Relaxed point defects in Al2TiO5 (Cmcm)

Each is one defect in a periodic cell, named by the atoms that it adds and removes. Nearby atoms may have rearranged, and its site needn't be the most stable one. Unless it was free, the lattice is the bulk crystal's, which may come from another functional.

One interstitial H atom (Al24HO60Ti12, atomic moments summing to 0.9 μB), loosely relaxed in r2SCAN:
97
Lattice="3.5921 -9.347 0 8.9803 4.6735 0 3.5921 0 9.6707" pbc="T T T"
Al 3.606 -8.031 0.529
Al 1.802 -3.354 0.539
Al 5.392 -3.359 0.534
Al 8.991 -3.366 0.546
Al 3.599 1.311 0.54
Al 7.185 1.316 0.544
O 5.404 -7.593 0.645
O 3.595 -2.92 0.648
O 7.193 -2.911 0.627
O 10.785 -2.906 0.641
O 8.983 1.757 0.641
O 5.39 1.755 0.651
O 5.411 -5.086 1.133
O 8.982 -5.09 1.133
O 3.592 -0.415 1.133
O 7.176 -0.413 1.132
O 10.79 -0.405 1.136
O 8.975 4.263 1.135
O 7.183 -7.159 2.432
Ti 5.401 -6.395 2.415
Ti 8.982 -6.409 2.418
O 5.395 -2.493 2.415
O 8.981 -2.488 2.403
O 12.584 -2.491 2.422
Ti 3.602 -1.728 2.419
Ti 7.185 -1.735 2.411
Ti 10.778 -1.727 2.41
O 7.194 2.189 2.422
O 10.783 2.189 2.417
Ti 8.991 2.944 2.404
O 5.378 -5.102 3.717
O 8.973 -5.093 3.702
O 12.626 -5.098 3.715
O 3.6 -0.418 3.706
O 7.184 -0.432 3.704
O 10.791 -0.425 3.711
O 5.382 -7.621 4.226
Al 12.565 -3.345 4.234
O 3.594 -2.919 4.195
O 7.187 -2.941 4.199
O 10.775 -2.922 4.157
O 5.389 1.74 4.18
O 8.993 1.726 4.186
Al 7.186 -8.039 4.3
Al 5.388 -3.37 4.301
Al 8.985 -3.365 4.29
Al 7.181 1.292 4.283
Al 10.793 1.3 4.284
Al 8.987 3.276 5.336
O 10.778 -6.463 5.439
Al 5.393 -6 5.391
Al 8.987 -5.996 5.366
Al 3.599 -1.305 5.379
Al 7.184 -1.325 5.376
Al 10.777 -1.31 5.385
O 7.2 -6.411 5.455
O 5.389 -1.758 5.47
O 8.979 -1.757 5.452
O 12.572 -1.781 5.479
O 10.777 2.944 5.481
O 12.22 -4.325 5.945
H 11.235 -4.369 5.982
O 5.381 -4.262 5.966
O 9.134 -4.264 5.958
O 3.598 0.419 5.965
O 7.186 0.403 5.96
O 10.79 0.425 5.959
O 9 -6.853 7.243
O 7.182 -2.186 7.241
O 8.978 2.473 7.228
Ti 7.189 -7.601 7.253
O 5.448 -6.811 7.252
Ti 5.393 -2.946 7.252
Ti 8.993 -2.915 7.262
Ti 12.586 -2.821 7.348
O 3.594 -2.189 7.253
O 10.733 -2.128 7.261
Ti 7.182 1.713 7.251
Ti 10.78 1.729 7.258
O 8.982 -4.253 8.545
O 5.416 -4.247 8.548
O 12.601 -4.249 8.542
O 7.188 0.413 8.545
O 10.763 0.426 8.549
O 7.199 -8.928 8.55
O 10.791 -6.426 9.024
O 5.388 -1.749 9.036
O 8.969 -1.743 9.046
O 12.587 -1.692 9.049
O 10.776 2.922 9.03
O 7.211 -6.417 9.052
Al 9 -5.977 9.127
Al 12.579 -5.967 9.129
Al 7.179 -1.313 9.138
Al 10.765 -1.302 9.133
Al 14.403 -1.297 9.139
Al 12.573 3.371 9.124

One interstitial H atom (Al48HO120Ti24, charge +1), relaxed in r2SCAN:
193
Lattice="0 9.347 9.6707 0 9.347 -9.6707 -10.7763 9.347 0" pbc="T T T"
O -1.793 11.102 -9.027
O -7.177 15.774 -9.029
O -0.001 8.933 -8.533
O -5.379 13.605 -8.54
O -3.591 11.544 -7.253
Ti -5.387 12.296 -7.256
Ti -1.802 12.304 -7.266
O -8.976 16.211 -7.254
O -5.381 16.213 -7.254
Ti -10.767 16.962 -7.265
Ti -7.175 16.97 -7.254
O -10.773 20.882 -7.248
O -3.61 8.929 -5.961
O -8.971 13.599 -5.962
O -5.385 13.601 -5.964
O -1.781 13.601 -5.96
O -7.176 18.276 -5.961
O -10.733 18.267 -5.939
Al -0.013 10.669 -5.452
O -5.384 11.09 -5.467
O -1.796 11.102 -5.497
O -10.769 15.749 -5.483
O -7.178 15.773 -5.473
O -3.584 15.77 -5.479
Al -3.592 10.658 -5.388
Al -8.963 15.326 -5.386
Al -5.379 15.331 -5.375
O -8.996 20.419 -5.44
Al -3.596 8.02 -4.304
Al -8.979 12.705 -4.292
Al -5.391 12.706 -4.297
Al -1.8 12.715 -4.297
Al -10.77 17.289 -4.328
Al -7.173 17.378 -4.295
Al -3.587 17.378 -4.297
Al -8.971 22.046 -4.297
O -1.799 7.571 -4.223
O -7.185 12.263 -4.194
O -3.589 12.258 -4.192
O -5.381 16.938 -4.194
O -8.98 16.964 -4.191
O -10.775 21.562 -4.154
H -1.338 9.65 -3.672
O -0.353 9.719 -3.699
O -3.446 9.759 -3.705
O -8.973 14.442 -3.713
O -5.38 14.432 -3.707
O -1.782 14.433 -3.704
O -7.177 19.106 -3.701
Ti -1.801 6.385 -2.421
O -0.001 7.148 -2.444
O -3.588 7.15 -2.428
Ti -7.192 11.065 -2.419
Ti -3.602 11.09 -2.407
O -8.982 11.826 -2.419
O -5.387 11.816 -2.421
O -1.803 11.855 -2.402
Ti -8.971 15.742 -2.417
Ti -5.381 15.743 -2.418
Ti -1.792 15.751 -2.416
O -7.179 16.497 -2.423
O -3.586 16.5 -2.416
Ti -7.157 20.416 -2.415
O -8.967 21.178 -2.413
Ti -10.761 20.56 -2.312
O -10.738 19.143 -1.155
O -1.793 5.09 -1.13
O -7.187 9.761 -1.128
O -3.602 9.767 -1.138
O -8.981 14.436 -1.129
O -5.39 14.434 -1.128
O -1.804 14.441 -1.122
O -7.177 19.112 -1.129
O -3.589 19.109 -1.128
O -8.967 23.783 -1.124
O -1.788 7.607 -0.659
O -8.982 16.944 -0.655
O -10.772 21.656 -0.669
O -5.383 7.595 -0.647
O -10.775 12.266 -0.64
O -7.189 12.264 -0.642
O -3.604 12.268 -0.639
O -5.387 16.94 -0.643
O -1.793 16.942 -0.638
Al -10.771 17.386 -0.553
O -7.168 21.616 -0.639
Al -1.793 3.359 -0.544
Al -7.18 8.033 -0.541
Al -3.589 8.034 -0.546
Al -8.982 12.706 -0.544
Al -5.401 12.709 -0.533
Al -1.827 12.728 -0.52
Al -7.183 17.38 -0.543
Al -3.591 17.381 -0.54
Al -8.938 22.075 -0.512
Al -5.373 22.058 -0.537
Al -10.774 26.73 -0.542
Al -5.381 5.988 0.539
Al -1.791 5.994 0.537
Al -10.775 10.661 0.537
Al -7.186 10.656 0.541
Al -3.594 10.657 0.543
Al -8.98 15.335 0.538
Al -5.39 15.332 0.54
Al -1.796 15.341 0.544
Al -7.177 20.005 0.542
Al -3.589 20.005 0.539
Al -8.972 24.687 0.541
O -3.584 6.431 0.633
O -8.98 11.101 0.642
O -5.392 11.098 0.646
O -1.782 11.11 0.615
O -10.774 15.777 0.632
O -7.187 15.775 0.636
O -3.592 15.774 0.646
Al -10.768 19.993 0.571
O -5.383 20.446 0.643
O -8.984 20.463 0.624
O -10.772 25.123 0.646
O -1.793 4.264 1.125
O -7.181 8.93 1.129
O -3.578 8.931 1.121
O 0 8.926 1.108
O -8.979 13.603 1.129
O -5.393 13.603 1.132
O -1.792 13.609 1.134
O -7.195 18.278 1.125
O -3.588 18.278 1.13
O -8.975 22.959 1.139
O -1.79 6.863 2.415
Ti -3.585 7.622 2.416
O -7.191 11.538 2.431
O -3.584 11.536 2.408
Ti -8.974 12.298 2.41
Ti -5.387 12.291 2.419
Ti -1.793 12.29 2.422
O -8.982 16.205 2.415
O -5.394 16.214 2.414
O -1.79 16.216 2.421
Ti -10.774 16.961 2.417
Ti -7.188 16.968 2.416
Ti -3.598 16.966 2.414
O -10.772 20.876 2.405
O -7.184 20.883 2.414
Ti -8.974 21.639 2.427
O -3.586 8.929 3.704
O -8.992 13.592 3.713
O -5.389 13.601 3.704
O -1.793 13.596 3.704
O -10.771 18.275 3.698
O -7.188 18.274 3.706
O -5.385 11.097 4.192
O -1.792 11.097 4.189
O -10.774 15.773 4.188
O -7.188 15.769 4.194
O -3.6 15.767 4.186
O -8.978 20.445 4.191
Al -1.791 5.986 4.296
Al -7.181 10.654 4.297
Al -3.589 10.655 4.294
Al -8.982 15.328 4.297
Al -5.394 15.33 4.291
Al -1.806 15.32 4.281
Al -10.773 20.002 4.295
Al -7.183 20.001 4.296
Al -5.381 12.707 5.372
Al -1.792 12.7 5.376
Al -10.774 17.379 5.372
Al -7.186 17.378 5.374
O -1.792 7.591 5.478
O -7.181 12.261 5.476
O -3.587 12.263 5.472
O -8.98 16.934 5.479
O -5.386 16.949 5.478
O -10.774 21.611 5.473
O -3.586 9.759 5.962
O -8.993 14.425 5.966
O -5.39 14.436 5.961
O -1.798 14.43 5.958
O -10.774 19.106 5.961
O -7.187 19.105 5.965
Ti 0.001 11.068 7.25
Ti -3.582 11.066 7.251
O -5.38 11.825 7.251
O -1.791 11.826 7.251
Ti -8.981 15.746 7.251
Ti -5.391 15.744 7.252
O -10.774 16.502 7.255
O -7.186 16.497 7.251
O -5.381 14.436 8.542
O -10.774 19.111 8.546
O -3.585 12.266 9.029
O -8.978 16.94 9.03

One interstitial H atom (Al48HO120Ti24, charge -1), relaxed in r2SCAN:
193
Lattice="0 9.347 9.6707 0 9.347 -9.6707 -10.7763 9.347 0" pbc="T T T"
O -7.21 15.787 -9.054
O -1.8 11.113 -9.04
O -0.094 8.94 -8.586
O -5.404 13.602 -8.537
O -3.59 11.539 -7.253
O -0.002 11.533 -7.255
Ti -5.389 12.287 -7.254
Ti -1.794 12.291 -7.254
O -8.979 15.883 -7.253
O -5.413 16.217 -7.253
Ti -10.546 17.055 -7.254
Ti -7.411 17.055 -7.254
H -8.978 18.03 -7.259
O -3.577 8.928 -5.963
O -5.405 13.602 -5.971
O -1.799 13.604 -5.967
O -0.09 8.94 -5.921
O -8.977 13.536 -5.947
O -7.09 18.287 -5.923
O -5.385 11.094 -5.478
O -1.8 11.112 -5.468
O -10.746 15.788 -5.452
O -7.211 15.788 -5.452
O -3.606 15.769 -5.477
O -8.979 20.432 -5.473
Al -3.59 10.652 -5.376
Al -0.008 10.656 -5.362
Al -8.978 15.265 -5.378
Al -5.419 15.354 -5.419
Al -3.584 8.03 -4.3
Al -0.001 8.027 -4.289
Al -8.978 12.676 -4.282
Al -5.39 12.712 -4.302
Al -1.798 12.709 -4.297
Al -7.179 17.374 -4.29
Al -3.596 17.377 -4.3
Al -8.978 22.049 -4.295
O -1.793 7.591 -4.176
O -7.181 12.251 -4.198
O -3.597 12.27 -4.194
O -5.387 16.939 -4.177
O -8.978 16.953 -4.159
O -10.774 21.613 -4.193
O -3.591 9.762 -3.706
O -8.979 14.415 -3.7
O -5.405 14.439 -3.722
O -1.806 14.432 -3.708
O -10.771 19.107 -3.687
O -7.186 19.107 -3.688
Ti -1.798 6.392 -2.426
O -3.59 7.147 -2.418
O -0.001 7.143 -2.401
Ti -7.177 11.067 -2.425
Ti -3.591 11.074 -2.418
Ti -0.004 11.067 -2.411
O -8.979 11.818 -2.423
O -5.385 11.828 -2.417
O -1.795 11.828 -2.42
Ti -8.979 15.744 -2.422
Ti -5.384 15.739 -2.427
Ti -1.798 15.739 -2.411
O -7.18 16.491 -2.401
O -3.591 16.494 -2.418
Ti -7.177 20.413 -2.412
O -8.978 21.165 -2.413
O -1.806 5.085 -1.128
O -7.187 9.76 -1.15
O -3.59 9.761 -1.131
O -0.009 9.751 -1.124
O -8.978 14.43 -1.125
O -5.376 14.432 -1.129
O -1.777 14.439 -1.115
O -7.172 19.098 -1.124
O -3.591 19.108 -1.131
O -8.978 23.761 -1.137
O -5.387 7.591 -0.661
O -1.794 16.938 -0.661
O -1.801 7.588 -0.635
O -10.775 12.265 -0.644
O -7.182 12.265 -0.644
O -3.583 12.27 -0.643
O -8.978 16.932 -0.634
O -5.379 16.935 -0.636
O -10.775 21.598 -0.639
O -7.181 21.598 -0.638
Al -8.977 22.022 -0.555
Al -1.799 3.362 -0.54
Al -7.179 8.027 -0.547
Al -3.597 8.029 -0.536
Al -0.003 8.02 -0.54
Al -8.978 12.702 -0.542
Al -5.381 12.709 -0.54
Al -1.79 12.712 -0.534
Al -7.177 17.367 -0.54
Al -3.584 17.376 -0.536
Al -0.002 17.373 -0.547
Al -5.39 22.059 -0.535
Al -0.008 1.309 0.527
Al -1.809 5.987 0.545
Al -0.002 10.637 0.542
Al -7.172 10.656 0.525
Al -3.59 10.651 0.54
Al -8.978 15.322 0.544
Al -5.371 15.334 0.545
Al -7.177 19.985 0.542
Al -3.59 19.998 0.54
Al -8.978 24.613 0.54
Al -5.418 6.006 0.582
O -3.606 6.422 0.64
O -0.003 6.411 0.642
O -8.978 11.084 0.636
O -5.38 11.113 0.631
O -1.796 11.094 0.642
Al -1.762 15.353 0.582
O -7.177 15.759 0.642
O -3.574 15.769 0.64
O -8.978 20.402 0.634
O -5.384 20.441 0.642
O -10.746 25.134 0.617
O -1.8 4.257 1.131
O -7.086 8.94 1.085
O -3.603 8.927 1.126
O -0.009 8.911 1.13
O -8.977 13.589 1.13
O -5.38 13.604 1.13
O -1.775 13.602 1.134
O -7.17 18.258 1.13
O -3.576 18.274 1.126
O -8.978 22.884 1.111
O -1.811 6.856 2.417
Ti -3.646 7.606 2.417
Ti -0.012 7.595 2.417
O -7.178 11.534 2.418
O -3.589 11.539 2.417
O 0.001 11.509 2.417
Ti -8.978 12.273 2.417
Ti -5.384 12.292 2.417
Ti -1.789 12.287 2.417
O -8.978 16.195 2.417
O -5.369 16.202 2.417
O -1.767 16.217 2.418
Ti -7.167 16.942 2.417
Ti -3.534 16.954 2.417
O -7.18 20.856 2.417
Ti -8.978 21.596 2.417
O -3.602 8.928 3.708
O -0.009 8.911 3.704
O -8.978 13.59 3.703
O -5.379 13.604 3.704
O -1.774 13.602 3.701
O -7.17 18.258 3.704
O -0.003 6.412 4.192
O -5.38 11.113 4.203
O -1.796 11.094 4.192
O -7.177 15.759 4.193
O -3.574 15.769 4.195
O -8.979 20.402 4.2
Al -1.809 5.987 4.289
Al -0.002 10.637 4.292
Al -7.172 10.657 4.306
Al -3.59 10.652 4.295
Al -8.978 15.323 4.29
Al -5.371 15.334 4.289
Al -1.762 15.354 4.253
Al -7.178 19.984 4.292
Al -0.003 8.02 5.374
Al -5.381 12.71 5.374
Al -1.79 12.712 5.369
Al -7.177 17.367 5.374
O -1.801 7.588 5.47
O -7.182 12.266 5.477
O -3.583 12.27 5.477
O -8.978 16.933 5.469
O -5.379 16.935 5.47
O -10.775 21.598 5.473
O -1.777 14.439 5.95
O -3.589 9.762 5.965
O -0.009 9.751 5.958
O -8.979 14.43 5.959
O -5.375 14.432 5.963
O -7.172 19.098 5.958
O -0.001 7.143 7.236
Ti -0.004 11.066 7.246
O -7.18 16.49 7.236
Ti -3.591 11.073 7.252
O -5.385 11.828 7.251
O -1.795 11.828 7.254
Ti -8.979 15.744 7.256
Ti -5.384 15.739 7.261
O -10.769 19.106 8.522
O -5.404 14.439 8.556
O -3.597 12.269 9.028
O -8.978 16.951 8.996

One interstitial H atom (Al24HO60Ti12, charge +1), loosely relaxed in HSE06:
97
Lattice="3.5921 -9.347 0 8.9803 4.6735 0 3.5921 0 9.6707" pbc="T T T"
Al 3.605 -8.029 0.532
Al 5.391 -3.356 0.542
Al 1.8 -3.347 0.539
Al 3.6 1.312 0.538
Al 7.184 1.322 0.545
O 5.401 -7.582 0.646
Al 8.99 -3.367 0.572
O 7.2 -2.899 0.621
O 10.779 -2.892 0.632
O 8.981 1.768 0.65
O 3.596 -2.911 0.65
O 5.39 1.767 0.657
O 5.41 -5.085 1.129
O 8.981 -5.089 1.116
O 3.596 -0.413 1.135
O 7.183 -0.41 1.138
O 10.778 -0.402 1.138
O 8.971 4.266 1.137
O 7.181 -7.128 2.43
Ti 5.402 -6.376 2.408
Ti 8.982 -6.393 2.416
O 5.4 -2.465 2.411
O 8.983 -2.461 2.406
O 12.579 -2.463 2.417
Ti 3.601 -1.711 2.419
Ti 7.184 -1.714 2.421
Ti 10.776 -1.704 2.413
O 7.192 2.221 2.424
O 10.782 2.219 2.415
Ti 8.991 2.959 2.404
O 5.375 -5.1 3.709
O 8.974 -5.09 3.698
O 12.618 -5.098 3.726
O 3.6 -0.417 3.707
O 7.19 -0.429 3.705
O 10.8 -0.422 3.71
O 5.378 -7.609 4.222
Al 12.565 -3.348 4.212
O 3.597 -2.91 4.189
O 7.192 -2.932 4.196
O 10.779 -2.911 4.16
O 8.993 1.735 4.179
O 5.386 1.753 4.176
Al 7.185 -8.039 4.294
Al 5.39 -3.368 4.302
Al 8.986 -3.364 4.29
Al 7.181 1.297 4.283
Al 10.795 1.307 4.285
Al 8.988 3.27 5.337
Al 5.396 -5.994 5.372
Al 8.984 -6.001 5.361
Al 3.601 -1.312 5.374
Al 7.187 -1.325 5.376
Al 10.776 -1.306 5.377
O 10.778 -6.459 5.454
O 7.191 -6.424 5.484
O 5.393 -1.767 5.485
O 8.987 -1.77 5.484
O 12.575 -1.812 5.522
O 10.777 2.94 5.491
H 11.236 -4.37 5.989
O 5.376 -4.269 5.97
O 9.137 -4.265 5.966
O 12.219 -4.301 5.97
O 3.596 0.417 5.97
O 7.187 0.404 5.961
O 10.794 0.421 5.963
O 8.993 -6.897 7.244
Ti 5.385 -2.965 7.25
O 7.189 -2.234 7.244
Ti 7.191 1.692 7.249
O 8.983 2.454 7.229
Ti 7.211 -7.638 7.253
O 5.402 -6.89 7.256
Ti 8.976 -2.944 7.267
O 3.594 -2.217 7.253
O 10.771 -2.184 7.269
Ti 10.784 1.714 7.256
Ti 12.588 -2.815 7.362
O 7.195 -8.927 8.542
O 5.403 -4.253 8.544
O 8.982 -4.251 8.536
O 12.611 -4.22 8.515
O 7.191 0.413 8.541
O 10.768 0.426 8.547
O 7.205 -6.426 9.024
O 10.791 -6.422 9.007
O 5.39 -1.757 9.022
O 8.973 -1.755 9.022
O 12.579 -1.715 8.991
O 10.776 2.923 9.017
Al 8.999 -5.982 9.127
Al 12.58 -5.974 9.124
Al 7.179 -1.312 9.143
Al 12.574 3.364 9.128
Al 10.75 -1.289 9.153
Al 14.411 -1.289 9.153

One interstitial H atom (Al24HO60Ti12, atomic moments summing to 0.9 μB), loosely relaxed in HSE06:
97
Lattice="3.5921 -9.347 0 8.9803 4.6735 0 3.5921 0 9.6707" pbc="T T T"
Al 3.608 -8.027 0.528
Al 1.802 -3.354 0.537
Al 5.39 -3.355 0.535
Al 8.991 -3.368 0.539
Al 3.598 1.313 0.539
Al 7.184 1.317 0.54
O 7.19 -2.907 0.636
O 8.983 1.759 0.645
O 5.404 -7.589 0.658
O 3.593 -2.914 0.657
O 10.79 -2.905 0.651
O 5.389 1.759 0.661
O 5.411 -5.084 1.135
O 3.591 -0.413 1.137
O 7.173 -0.411 1.133
O 10.795 -0.405 1.138
O 8.976 4.262 1.128
O 8.983 -5.091 1.155
O 7.182 -7.13 2.432
Ti 5.401 -6.379 2.418
Ti 8.983 -6.398 2.424
O 5.392 -2.465 2.417
O 8.98 -2.456 2.407
O 12.585 -2.46 2.427
Ti 3.6 -1.715 2.42
Ti 7.185 -1.721 2.407
Ti 10.776 -1.714 2.409
O 7.196 2.216 2.421
O 10.783 2.213 2.415
Ti 8.991 2.956 2.397
O 5.384 -5.1 3.716
O 8.98 -5.093 3.708
O 12.629 -5.099 3.698
O 3.598 -0.416 3.706
O 7.186 -0.43 3.7
O 10.788 -0.426 3.71
O 5.385 -7.615 4.223
Al 12.567 -3.343 4.232
O 3.594 -2.914 4.188
O 7.185 -2.936 4.189
O 10.774 -2.923 4.153
O 5.391 1.739 4.172
O 8.994 1.73 4.176
Al 7.188 -8.036 4.3
Al 5.388 -3.368 4.302
Al 8.982 -3.363 4.29
Al 7.18 1.292 4.284
Al 10.794 1.299 4.285
Al 8.989 3.269 5.323
O 10.777 -6.471 5.446
Al 5.394 -6 5.396
Al 8.987 -5.997 5.364
Al 3.598 -1.304 5.376
Al 7.183 -1.327 5.368
Al 10.777 -1.312 5.388
O 7.205 -6.421 5.457
O 5.388 -1.76 5.477
O 8.976 -1.767 5.455
O 12.572 -1.793 5.481
O 10.777 2.94 5.486
O 12.229 -4.344 5.927
H 11.253 -4.381 5.963
O 5.378 -4.257 5.969
O 9.12 -4.261 5.966
O 3.59 0.424 5.97
O 7.182 0.4 5.962
O 10.79 0.426 5.962
O 8.999 -6.876 7.244
O 7.185 -2.212 7.24
O 8.978 2.439 7.224
Ti 7.193 -7.605 7.252
O 5.479 -6.799 7.253
Ti 5.392 -2.955 7.251
Ti 8.989 -2.923 7.262
Ti 12.589 -2.858 7.348
O 3.593 -2.212 7.252
O 10.705 -2.126 7.261
Ti 7.185 1.695 7.251
Ti 10.777 1.716 7.257
O 7.19 -8.921 8.541
O 5.41 -4.242 8.544
O 8.988 -4.247 8.539
O 7.187 0.411 8.544
O 10.769 0.428 8.545
O 12.593 -4.269 8.565
O 10.789 -6.435 9.018
O 5.388 -1.751 9.026
O 8.965 -1.752 9.043
O 10.775 2.915 9.023
O 7.215 -6.425 9.051
Al 9 -5.977 9.133
Al 12.576 -5.967 9.144
O 12.59 -1.706 9.057
Al 7.179 -1.313 9.145
Al 10.77 -1.304 9.13
Al 14.4 -1.298 9.134
Al 12.572 3.371 9.121

One interstitial H atom (Al24HO60Ti12, charge -1), relaxed in HSE06:
97
Lattice="3.5921 -9.347 0 8.9803 4.6735 0 3.5921 0 9.6707" pbc="T T T"
Al 3.585 -8.039 0.515
Al 1.797 -3.418 0.514
Al 8.965 -3.364 0.537
Al 3.609 1.319 0.513
O 5.391 -7.598 0.64
Al 5.36 -3.34 0.578
O 3.57 -2.898 0.612
O 7.171 -2.91 0.636
O 10.765 -2.93 0.615
Al 7.212 1.336 0.572
O 5.403 1.775 0.621
O 9.005 1.774 0.61
O 5.376 -5.095 1.126
O 8.978 -5.088 1.119
O 10.771 -0.469 1.101
O 3.686 -0.402 1.072
O 7.185 -0.41 1.124
O 8.897 4.265 1.074
O 7.198 -7.135 2.406
Ti 5.395 -6.41 2.404
Ti 9.03 -6.394 2.406
O 5.372 -2.46 2.407
O 8.969 -2.474 2.405
O 12.567 -2.476 2.404
Ti 7.135 -1.724 2.408
Ti 10.765 -1.745 2.406
Ti 3.356 -1.622 2.401
H 1.799 -0.654 2.392
O 10.778 1.885 2.406
O 7.2 2.217 2.406
Ti 9.219 3.045 2.404
O 5.375 -5.093 3.681
O 8.978 -5.086 3.694
O 12.503 -5.082 3.735
O 10.777 -0.471 3.711
O 3.675 -0.404 3.731
O 7.188 -0.411 3.687
O 5.39 -7.596 4.171
Al 5.359 -3.339 4.236
O 3.567 -2.898 4.2
O 7.172 -2.913 4.175
O 10.769 -2.935 4.195
Al 7.212 1.337 4.234
O 5.4 1.774 4.187
O 9.006 1.772 4.198
Al 7.199 -8.029 4.284
Al 8.967 -3.364 4.285
Al 12.566 -3.368 4.299
Al 10.777 1.251 4.294
Al 5.385 -5.975 5.348
Al 7.179 -1.302 5.35
Al 8.983 -5.983 5.354
Al 3.596 -1.315 5.366
Al 10.769 -1.341 5.379
Al 8.978 3.354 5.368
O 7.178 -6.426 5.463
O 10.776 -6.419 5.484
O 5.392 -1.75 5.487
O 8.968 -1.763 5.47
O 12.577 -1.767 5.469
O 10.776 2.925 5.498
O 5.377 -4.249 5.935
O 7.191 0.429 5.935
O 8.963 -4.261 5.962
O 12.589 -4.261 5.978
O 3.583 0.423 5.963
O 10.772 0.396 5.966
Ti 7.187 -7.628 7.237
O 8.975 -6.879 7.237
Ti 5.39 -2.958 7.23
Ti 12.57 -2.961 7.248
O 3.595 -2.227 7.24
O 7.186 -2.222 7.242
O 10.775 -2.225 7.22
Ti 7.178 1.717 7.222
Ti 10.774 1.718 7.248
O 8.973 2.451 7.248
O 5.387 -6.887 7.254
Ti 8.974 -2.963 7.252
O 7.205 -8.928 8.509
O 5.394 -4.277 8.513
O 12.555 -4.256 8.535
O 8.972 -4.248 8.547
O 7.171 0.421 8.503
O 10.788 0.429 8.541
O 7.188 -6.437 9.017
O 10.772 -6.427 9.017
O 5.391 -1.75 8.991
O 8.987 -1.75 8.99
O 12.558 -1.76 9.007
O 10.777 2.926 8.984
Al 8.981 -5.977 9.127
Al 12.575 -5.987 9.125
Al 7.191 -1.312 9.109
Al 10.769 -1.296 9.137
Al 14.363 -1.337 9.107
Al 12.572 3.357 9.111

One interstitial B atom (Al24BO60Ti12, charge +1), relaxed in r2SCAN:
97
Lattice="3.5921 -9.347 0 8.9803 4.6735 0 3.5921 0 9.6707" pbc="T T T"
Al 3.597 -7.933 0.49
Al 8.979 -3.368 0.548
Al 3.576 1.436 0.505
O 5.378 -7.469 0.564
Al 5.374 -3.296 0.581
O 7.187 -2.902 0.641
O 3.537 -2.832 0.62
Al 7.202 1.344 0.594
O 9.038 1.83 0.626
Al 1.797 -3.47 0.651
O 10.783 -2.977 0.655
O 5.38 1.735 0.655
B 1.794 -0.814 0.918
O 8.97 -5.096 1.127
O 5.34 -5.03 1.137
O 10.769 -0.507 1.133
O 7.235 -0.396 1.15
O 3.134 -0.279 1.09
O 9.432 4.382 1.088
O 7.173 -7.129 2.383
Ti 5.382 -6.366 2.401
Ti 9.013 -6.406 2.414
O 8.968 -2.515 2.429
O 12.584 -2.499 2.404
O 5.344 -2.439 2.383
Ti 3.366 -1.824 2.443
Ti 7.162 -1.728 2.414
O 7.236 2.22 2.385
Ti 10.769 -1.804 2.455
Ti 9.201 2.837 2.456
O 10.778 1.703 2.61
O 5.377 -5.077 3.705
O 8.96 -5.104 3.712
O 12.693 -5.136 3.692
O 3.502 -0.44 3.675
O 7.188 -0.407 3.703
O 10.769 -0.545 3.776
O 5.393 -7.586 4.174
Al 5.379 -3.336 4.231
O 10.777 -3.014 4.209
O 3.594 -2.94 4.231
O 7.165 -2.916 4.182
O 5.387 1.739 4.164
Al 7.179 -8.051 4.254
Al 8.959 -3.382 4.284
Al 12.592 -3.408 4.282
Al 7.189 1.327 4.273
O 8.99 1.728 4.251
Al 10.783 1.178 4.372
Al 5.379 -6.02 5.339
Al 3.59 -1.309 5.338
Al 7.172 -1.29 5.343
Al 8.973 -5.993 5.365
Al 10.773 -1.396 5.423
Al 9.009 3.335 5.374
O 7.18 -6.434 5.462
O 10.778 -6.415 5.468
O 5.385 -1.754 5.473
O 8.954 -1.777 5.493
O 12.572 -1.788 5.474
O 10.805 2.869 5.538
O 5.389 -4.282 5.95
O 3.608 0.411 5.943
O 8.938 -4.266 5.977
O 12.602 -4.285 5.959
O 7.163 0.423 5.967
O 10.786 0.351 6.025
Ti 7.175 -7.601 7.211
O 8.972 -6.851 7.245
O 5.382 -6.845 7.237
Ti 5.388 -3.017 7.187
Ti 8.973 -2.955 7.244
Ti 12.582 -2.966 7.241
O 10.769 -2.226 7.248
Ti 7.185 1.757 7.226
O 3.637 -2.202 7.341
O 7.14 -2.181 7.33
Ti 10.774 1.706 7.271
O 8.993 2.473 7.263
O 7.091 -8.899 8.532
O 12.585 -4.252 8.541
O 7.271 0.465 8.547
O 5.382 -4.185 8.592
O 8.952 -4.206 8.564
O 10.813 0.435 8.584
O 7.157 -6.38 8.992
O 10.78 -6.366 9.004
O 12.581 -1.754 9.021
Al 7.249 -1.277 9.016
Al 12.51 3.379 9.019
Al 12.571 -5.97 9.126
Al 8.965 -5.926 9.116
O 8.996 -1.697 9.068
Al 14.352 -1.309 9.11
O 10.766 2.942 9.071
O 5.389 -1.456 9.212
Al 10.801 -1.296 9.158
